Relaxed structures from a DFT study of interstitial H in amorphous In-Ga-Zn oxide (In:Ga:Zn = 1:3:2)

They can include metastable forms and reference structures, such as a clean host or a free molecule. Learned potentials proposed many of the starting structures, and made any amorphous part.

A periodic cell (Ga36HIn12O96Zn24, charge -1), relaxed in HSE06:
169
Lattice="12.9295 0 0 0 12.9295 0 0 0 12.9295" pbc="T T T"
Ga 4.095 6.552 0.035
Ga 1.112 7.811 0.073
O 1.767 11.418 0.157
O 6.893 1.862 0.408
Ga 3.881 1.864 0.593
O 2.093 2.042 0.554
O 5.488 7.58 0.657
O 0.37 6.314 0.827
O 4.691 10.429 0.797
O 4.249 0.086 0.884
In 8.485 3.333 0.904
O 5.957 5.072 1.06
Ga 7.187 6.526 1.187
O 3.172 5.573 1.284
In 11.306 6.203 1.31
Ga 11.018 9.814 1.442
O 1.548 8.768 1.633
O 0.291 0.643 1.738
O 7.259 12.216 1.712
O 10.356 12.581 1.679
Ga 1.339 10.621 1.778
O 4.612 2.761 1.973
O 8.491 5.098 2.002
Ga 6.797 1.111 2.092
Ga 4.513 4.609 2.102
O 10.773 8.039 2.087
O 12.434 10.827 2.099
Ga 1.319 2.065 2.231
Zn 1.409 5.258 2.155
O 9.333 10.068 2.186
O 7.451 7.808 2.513
In 5 11.732 2.509
Ga 8.898 11.788 2.492
O 8.35 2.001 2.573
O 0.56 3.621 2.688
Ga 11.929 12.731 2.679
O 2.678 11.427 2.825
O 11.187 5.219 3.122
Ga 9.107 8.387 3.111
Ga 2.158 8.02 3.264
O 5.653 0.683 3.48
H 5.952 6.006 3.506
Zn 5.734 7.774 3.499
O 3.924 8.288 3.553
O 11.215 1.334 3.744
O 2.349 1.447 3.696
Ga 9.233 5.034 3.676
Zn 11.886 3.419 3.818
O 3.925 4.503 3.806
O 1.419 6.428 3.821
Zn 3.996 2.475 3.933
Ga 1.931 12.607 4.033
Ga 9.372 1.55 4.078
O 5.443 10.632 4.181
O 9.123 12.473 4.163
O 9.462 6.822 4.284
O 0.08 12.495 4.289
O 1.6 9.371 4.386
O 9.837 3.484 4.531
Zn 11.473 6.5 4.592
O 8.972 9.431 4.699
In 5.652 4.855 4.929
In 3.6 9.941 4.944
Zn 7.023 9.938 5.142
O 7.798 4.913 5.185
Zn 6.243 1.231 5.323
O 6.482 8.062 5.329
Ga 12.151 0.802 5.457
O 8.109 1.714 5.466
O 2.795 11.932 5.524
O 12.475 2.686 5.648
O 5.119 2.858 5.553
Ga 1.442 5.769 5.57
Zn 7.984 6.883 5.622
O 12.56 5.326 5.778
O 11.647 8.052 5.786
Zn 0.431 9.013 5.793
Ga 9.468 11.767 5.861
Ga 8.493 3.39 6.123
Ga 10.005 8.857 6.119
O 10.634 0.215 6.332
O 2.342 4.358 6.273
O 7.724 11.301 6.348
O 3.828 8.936 6.715
O 0.621 0.595 6.794
In 1.344 2.602 6.846
O 5.212 5.645 6.76
O 1.242 7.254 6.776
Zn 5.235 7.658 6.824
O 10.452 10.485 6.8
Ga 11.637 3.95 6.875
Ga 1.564 11.943 6.909
Zn 4.087 3.863 7.127
O 8.985 7.701 7.101
O 0.511 10.473 7.064
O 5.949 0.603 7.205
O 10.007 3.03 7.252
O 10.741 5.437 7.577
In 12.259 6.789 7.638
Zn 4.057 0.476 7.735
O 7.472 3.624 7.726
Zn 9.969 1.211 7.844
Ga 7.046 12.132 7.805
O 3.09 2.172 7.861
Zn 2.523 8.22 7.916
O 0.008 3.489 8.21
O 2.766 12.057 8.289
Zn 6.404 5.255 8.35
O 6.312 7.699 8.425
In 11.86 10.47 8.416
Zn 6.446 2.151 8.532
O 8.55 12.868 8.549
Zn 9.358 4.513 8.57
Ga 8.15 7.619 8.718
O 11.981 8.445 8.845
O 4.862 4.133 9.017
O 5.997 11.147 8.966
O 3.355 6.971 9.32
O 8.113 5.87 9.359
O 2.318 9.386 9.537
O 4.769 0.918 9.603
O 10.778 0.918 9.593
Zn 6.264 9.277 9.615
O 12.842 6.052 9.71
Ga 0.448 4.308 9.822
Ga 2.086 11.198 9.782
O 0.278 11.536 9.844
Ga 3.723 5.299 9.912
O 8.191 8.978 9.916
O 10.572 10.911 9.954
Ga 9.578 12.426 10.032
In 3.187 2.22 10.095
O 2.28 4.129 10.084
Ga 5.056 12.118 10.186
In 12.695 0.865 10.25
O 7.183 1.904 10.283
O 9.975 3.979 10.357
Ga 12.086 7.596 10.505
Ga 3.368 8.332 10.584
O 1.723 0.929 10.769
Zn 8.739 2.604 10.958
O 12.672 3.081 11.039
O 10.362 7.325 11.033
O 3.503 11.521 10.973
O 4.999 9.038 11.068
In 9.04 5.714 11.354
O 4.593 5.527 11.517
Zn 11.94 10.933 11.456
Ga 6.165 1.38 11.681
O 0.083 8.572 11.733
O 5.974 12.495 11.717
O 8.962 12.673 11.721
Ga 11.127 3.566 11.793
In 9.082 8.872 11.794
O 4.614 2.476 11.887
O 7.757 4.132 12.02
O 12.159 12.851 12.055
Zn 5.844 4.227 12.163
O 2.783 7.641 12.205
O 9.983 2.326 12.617
O 7.404 9.874 12.573
O 10.694 9.959 12.602
Zn 7.535 11.766 12.643
O 8.218 7.065 12.689
Zn 1.039 0.38 12.817
Zn 10.437 0.397 12.836
O 10.583 4.973 12.816
Ga 5.732 9.205 12.79
Ga 3.582 11.588 12.82

A periodic cell (Ga36HIn12O96Zn24, charge -1), relaxed in r2SCAN:
169
Lattice="12.9295 0 0 0 12.9295 0 0 0 12.9295" pbc="T T T"
Zn 10.402 0.516 0.017
Ga 4.162 6.54 0.144
Ga 1.129 7.708 0.096
O 1.744 11.402 0.142
O 6.738 1.885 0.466
O 1.973 2.018 0.515
Ga 3.782 1.988 0.622
O 5.518 7.7 0.67
O 4.676 10.486 0.737
O 4.175 0.192 0.924
O 0.407 6.231 0.897
O 5.927 5.202 1.008
In 8.328 3.323 1.059
Ga 7.211 6.609 1.124
In 11.299 6.203 1.315
Ga 10.967 9.839 1.426
O 3.277 5.727 1.567
O 1.589 8.709 1.623
O 10.44 12.376 1.626
O 7.186 12.226 1.744
O 0.379 0.492 1.834
Ga 1.355 10.554 1.752
O 8.66 5.221 1.901
O 4.068 3.019 2.115
O 10.764 8.05 2.098
O 12.459 10.727 2.118
Ga 6.841 1.209 2.212
Zn 1.45 5.177 2.169
O 9.252 10.046 2.164
O 8.712 1.551 2.314
Ga 1.325 2.005 2.26
Ga 4.708 4.763 2.345
In 5.042 11.721 2.457
Ga 8.873 11.807 2.455
O 7.435 7.748 2.583
O 0.581 3.566 2.737
Ga 11.956 12.599 2.714
O 6.757 3.107 2.834
O 2.706 11.328 2.836
O 11.241 5.229 3.15
Ga 9.115 8.392 3.129
Ga 2.144 7.939 3.249
Zn 5.747 8.26 3.35
O 5.564 0.631 3.52
H 7.33 3.076 3.611
Ga 9.279 5.075 3.633
O 3.905 8.154 3.632
O 11.291 1.257 3.743
O 2.308 1.35 3.753
Zn 4.105 2.081 3.836
Zn 11.887 3.397 3.825
O 1.421 6.353 3.844
Ga 9.442 1.467 4.018
O 5.504 10.383 4.005
Ga 1.888 12.499 4.019
O 9.168 12.413 4.157
O 9.484 6.839 4.308
O 9.812 3.443 4.409
O 1.571 9.295 4.381
O 0.054 12.344 4.361
Zn 11.514 6.514 4.592
In 5.593 4.854 4.723
O 8.993 9.45 4.727
In 3.567 9.894 4.916
O 7.764 4.912 5.08
Zn 7.051 9.895 5.21
O 8.04 1.762 5.28
O 6.459 8.026 5.266
Zn 6.19 1.266 5.377
O 4.972 2.868 5.405
Ga 12.149 0.749 5.468
O 2.804 11.87 5.52
O 12.44 2.666 5.649
Ga 1.42 5.784 5.613
Zn 7.945 6.848 5.597
O 12.544 5.324 5.83
O 11.652 8.039 5.81
Zn 0.431 9.01 5.826
Ga 9.468 11.704 5.848
Ga 8.462 3.39 6.056
O 2.383 4.331 6.123
Ga 10.001 8.816 6.147
O 10.598 0.193 6.33
O 7.685 11.329 6.337
O 5.208 5.584 6.624
Zn 5.179 7.589 6.723
O 3.838 8.945 6.732
O 0.627 0.579 6.788
In 1.358 2.594 6.773
O 1.246 7.252 6.815
Ga 11.62 3.928 6.895
O 10.409 10.45 6.86
Ga 1.562 11.916 6.907
Zn 4.097 3.867 7.067
O 8.953 7.65 7.085
O 0.492 10.461 7.096
O 5.913 0.643 7.211
O 9.961 3.003 7.182
O 10.7 5.396 7.61
O 7.419 3.614 7.652
In 12.225 6.773 7.661
Zn 4.024 0.478 7.754
Zn 9.929 1.204 7.833
O 3.1 2.198 7.834
Ga 7.013 12.158 7.809
Zn 2.512 8.258 7.941
O 0.029 3.465 8.19
Zn 6.367 5.303 8.285
O 6.266 7.599 8.349
O 2.742 12.056 8.307
In 11.823 10.479 8.467
Zn 6.384 2.219 8.592
Zn 9.289 4.459 8.561
O 8.482 12.927 8.587
Ga 8.123 7.582 8.711
O 12.018 8.457 8.859
O 5.935 11.151 8.924
O 4.858 4.164 8.986
O 3.336 6.981 9.325
O 8.06 5.832 9.352
Zn 6.153 9.236 9.48
O 4.761 0.941 9.61
O 10.757 0.922 9.564
O 2.28 9.398 9.575
O 12.804 6.033 9.703
Ga 0.438 4.304 9.806
O 8.078 9.02 9.813
Ga 2.039 11.224 9.818
Ga 3.724 5.313 9.929
O 0.215 11.532 9.899
O 10.468 10.925 9.997
In 3.152 2.229 10.091
O 2.269 4.147 10.085
Ga 9.531 12.487 10.07
Ga 5.034 12.12 10.18
In 12.671 0.929 10.251
O 9.911 3.927 10.341
O 7.101 2.006 10.352
Ga 12.04 7.571 10.514
Ga 3.323 8.318 10.621
O 1.717 0.883 10.722
O 10.239 7.397 10.79
O 12.654 3.07 11.014
O 4.973 9.055 11.007
O 3.478 11.552 10.976
Zn 8.69 2.593 11.084
In 9.037 5.733 11.337
Zn 11.857 11.043 11.488
O 4.564 5.529 11.559
Ga 6.074 1.404 11.724
In 9.06 8.961 11.662
O 5.924 12.51 11.731
Ga 11.108 3.598 11.769
O 0.039 8.44 11.8
O 8.929 12.818 11.764
O 4.537 2.534 11.914
O 12.107 0.011 12.083
O 7.763 4.166 12.11
Zn 5.859 4.256 12.139
O 2.813 7.579 12.245
O 7.402 9.965 12.511
O 10.757 5.178 12.595
O 8.223 7.155 12.63
O 10.69 9.957 12.572
O 9.981 2.428 12.703
Ga 5.728 9.283 12.701
Zn 7.516 11.855 12.67
Zn 0.988 0.353 12.842
Ga 3.554 11.687 12.819

A periodic cell (Ga36HIn12O96Zn24, charge -1), relaxed in HSE06:
169
Lattice="12.9295 0 0 0 12.9295 0 0 0 12.9295" pbc="T T T"
Zn 10.392 0.52 0.016
Ga 1.137 7.699 0.103
Ga 4.164 6.537 0.153
O 1.75 11.401 0.152
O 6.747 1.874 0.457
O 1.977 1.997 0.52
Ga 3.781 1.976 0.622
O 5.519 7.699 0.663
O 4.688 10.493 0.739
O 4.183 0.184 0.922
O 0.416 6.225 0.906
O 5.918 5.21 1.009
In 8.315 3.318 1.058
Ga 7.21 6.602 1.126
In 11.321 6.202 1.316
Ga 10.967 9.831 1.413
O 3.286 5.723 1.574
O 1.579 8.703 1.631
O 10.434 12.39 1.636
O 7.199 12.222 1.748
O 0.35 0.51 1.824
Ga 1.349 10.547 1.752
O 8.629 5.199 1.907
O 4.067 3.017 2.103
O 10.751 8.042 2.069
O 12.452 10.726 2.103
Ga 6.846 1.2 2.203
Zn 1.459 5.173 2.18
O 9.269 10.05 2.173
O 8.709 1.563 2.317
Ga 1.324 1.996 2.257
Ga 4.712 4.755 2.346
In 5.048 11.72 2.455
Ga 8.88 11.805 2.466
O 7.438 7.749 2.574
O 0.588 3.556 2.736
Ga 11.951 12.601 2.712
O 6.748 3.091 2.824
O 2.693 11.326 2.828
O 11.233 5.229 3.138
Ga 9.117 8.389 3.118
Ga 2.147 7.94 3.254
Zn 5.751 8.26 3.359
O 5.572 0.622 3.51
H 7.328 3.069 3.59
Ga 9.275 5.071 3.622
O 3.904 8.172 3.619
O 2.316 1.33 3.73
O 11.286 1.259 3.753
Zn 4.112 2.072 3.818
Zn 11.892 3.397 3.824
O 1.449 6.35 3.854
Ga 9.442 1.472 4.013
O 5.493 10.398 4.01
Ga 1.887 12.49 4.018
O 9.17 12.413 4.165
O 9.485 6.831 4.293
O 0.051 12.35 4.347
O 9.809 3.448 4.404
O 1.575 9.285 4.389
Zn 11.493 6.504 4.605
In 5.602 4.834 4.727
O 8.99 9.433 4.72
In 3.566 9.884 4.917
O 7.765 4.912 5.077
Zn 7.058 9.911 5.201
O 8.047 1.771 5.277
O 6.465 8.039 5.261
Zn 6.196 1.273 5.376
O 4.966 2.862 5.399
Ga 12.156 0.755 5.46
O 2.795 11.847 5.513
Ga 1.412 5.784 5.619
Zn 7.952 6.859 5.581
O 12.446 2.668 5.656
O 12.54 5.324 5.82
O 11.646 8.038 5.818
Zn 0.423 9.014 5.826
Ga 9.478 11.717 5.857
Ga 8.472 3.398 6.048
O 2.365 4.332 6.14
Ga 9.998 8.822 6.144
O 10.614 0.196 6.334
O 7.701 11.33 6.35
O 5.222 5.582 6.609
Zn 5.197 7.591 6.719
O 3.828 8.922 6.715
O 0.652 0.585 6.755
In 1.354 2.598 6.788
O 1.234 7.245 6.824
O 10.418 10.451 6.849
Ga 11.63 3.936 6.895
Ga 1.565 11.915 6.904
Zn 4.086 3.883 7.07
O 8.949 7.659 7.081
O 0.483 10.472 7.093
O 5.922 0.639 7.216
O 9.968 3.022 7.176
O 7.432 3.612 7.646
O 10.723 5.405 7.615
In 12.229 6.783 7.669
Zn 4.024 0.49 7.767
Zn 9.949 1.218 7.826
O 3.091 2.203 7.843
Ga 7.021 12.157 7.814
Zn 2.521 8.244 7.95
O 0.033 3.474 8.191
Zn 6.368 5.289 8.284
O 6.27 7.617 8.348
O 2.742 12.053 8.302
In 11.829 10.47 8.465
O 8.48 0.021 8.585
Zn 6.442 2.187 8.578
Zn 9.307 4.477 8.564
Ga 8.118 7.584 8.704
O 12.01 8.454 8.869
O 5.945 11.162 8.935
O 4.839 4.196 8.979
O 8.064 5.84 9.349
O 3.325 6.982 9.347
Zn 6.168 9.242 9.497
O 4.747 0.938 9.62
O 10.769 0.93 9.557
O 2.29 9.4 9.581
O 12.804 6.032 9.703
Ga 0.437 4.304 9.81
O 8.09 9.004 9.826
Ga 2.039 11.22 9.813
Ga 3.712 5.316 9.944
O 0.22 11.529 9.892
O 10.477 10.951 9.966
In 3.146 2.229 10.088
O 2.265 4.14 10.095
Ga 9.536 12.504 10.057
Ga 5.026 12.12 10.185
In 12.663 0.936 10.265
O 7.094 2.012 10.359
O 9.897 3.942 10.354
Ga 12.035 7.56 10.52
Ga 3.323 8.321 10.632
O 1.7 0.909 10.703
O 10.241 7.386 10.815
O 12.631 3.084 11.012
O 4.971 9.061 11.013
O 3.47 11.561 10.981
Zn 8.674 2.613 11.1
In 9.03 5.734 11.342
Zn 11.834 11.054 11.472
O 4.549 5.524 11.57
Ga 6.066 1.4 11.721
In 9.051 8.938 11.676
O 5.929 12.511 11.723
Ga 11.094 3.611 11.778
O 0.037 8.406 11.812
O 8.938 12.806 11.752
O 4.534 2.523 11.918
O 12.099 0.014 12.077
O 7.754 4.174 12.119
Zn 5.846 4.253 12.149
O 2.819 7.585 12.257
O 7.402 9.955 12.507
O 10.747 5.181 12.615
O 8.213 7.143 12.628
O 10.678 9.95 12.562
O 9.971 2.437 12.705
Ga 5.728 9.28 12.703
Zn 7.518 11.847 12.66
Ga 3.555 11.68 12.825
Zn 0.976 0.341 12.852
